Relaxed structures: MoSTe on HfNBr

In the stack, the two sheets are strained by up to about 3% to share a cell.

The stack (Br24Hf24Mo13N24S13Te13), relaxed in r2SCAN+rVV10:
111
Lattice="12.288 0 0 -6.144 10.6417 0 0 0 27.6085" pbc="T T F"
Br 4.095 0 6.96
Br 10.239 0 6.96
Br 1.024 1.774 6.961
Br 7.168 1.774 6.96
Br -2.048 3.547 6.96
Br 4.096 3.547 6.96
Br 1.023 5.321 6.961
Br 7.167 5.321 6.96
Br -2.048 7.095 6.961
Br 4.096 7.095 6.96
Br -5.12 8.867 6.961
Br 1.024 8.867 6.96
Hf 0 0 8.947
Hf 6.144 0 8.946
Hf 3.072 1.773 8.946
Hf 9.216 1.773 8.946
Hf 0 3.546 8.946
Hf 6.144 3.547 8.946
Hf -3.073 5.32 8.946
Hf 3.073 5.321 8.946
Hf 0 7.095 8.946
Hf 6.144 7.094 8.946
Hf -3.072 8.868 8.946
Hf 3.072 8.869 8.946
N 2.048 0 9.399
N 8.191 0 9.399
N -1.024 1.773 9.399
N 5.12 1.774 9.399
N 2.048 3.547 9.398
N 8.192 3.547 9.399
N -1.025 5.32 9.398
N 5.12 5.321 9.399
N -4.096 7.094 9.399
N 2.048 7.094 9.398
N -1.024 8.869 9.399
N 5.12 8.868 9.399
N 0 0 11.13
N 6.143 0.002 11.128
N 3.073 1.774 11.128
N 9.215 1.773 11.128
N 0 3.546 11.127
N 6.145 3.547 11.127
N 3.074 5.321 11.127
N 9.215 5.319 11.128
N -0.001 7.095 11.126
N 6.145 7.094 11.128
N -3.073 8.868 11.128
N 3.072 8.869 11.127
Hf 2.048 0 11.576
Hf 8.191 0 11.575
Hf -1.024 1.773 11.575
Hf 5.12 1.774 11.576
Hf 2.049 3.547 11.573
Hf 8.192 3.546 11.576
Hf -1.024 5.32 11.572
Hf 5.121 5.321 11.575
Hf -4.096 7.094 11.575
Hf 2.048 7.095 11.571
Hf -1.024 8.868 11.573
Hf 5.12 8.868 11.576
Br 4.092 0 13.571
Br 10.237 0.001 13.571
Br 1.031 1.773 13.568
Br 7.165 1.774 13.574
Br -2.044 3.539 13.566
Br 4.102 3.553 13.567
Br 1.027 5.321 13.553
Br 7.17 5.32 13.572
Br -2.051 7.087 13.562
Br 4.096 7.104 13.563
Br -5.121 8.868 13.573
Br 1.015 8.87 13.56
Te 5.514 0.443 17.268
Te 8.819 1.262 17.266
Te -0.169 2.083 17.271
Te 3.14 2.895 17.272
Te 6.452 3.716 17.265
Te -2.528 4.543 17.272
Te 0.779 5.356 17.284
Te 4.09 6.165 17.275
Te 7.4 6.993 17.266
Te -1.575 7.816 17.277
Te 1.735 8.626 17.278
Te 5.038 9.444 17.267
Te -3.943 10.267 17.265
Mo 0.31 0.17 19.136
Mo 3.619 0.987 19.137
Mo 6.928 1.808 19.137
Mo 10.233 2.627 19.14
Mo 1.253 3.442 19.144
Mo 4.563 4.258 19.141
Mo 7.869 5.083 19.137
Mo -1.111 5.903 19.146
Mo 2.202 6.718 19.146
Mo 5.51 7.536 19.138
Mo -3.472 8.358 19.138
Mo -0.16 9.178 19.142
Mo 3.149 9.995 19.139
S 5.509 0.445 20.591
S 8.817 1.262 20.59
S -0.164 2.078 20.593
S 3.145 2.895 20.593
S 6.455 3.717 20.589
S -2.53 4.536 20.593
S 0.783 5.355 20.595
S 4.093 6.172 20.593
S 7.398 6.992 20.591
S -1.582 7.813 20.593
S 1.73 8.63 20.593
S 5.039 9.448 20.589
S -3.944 10.267 20.589
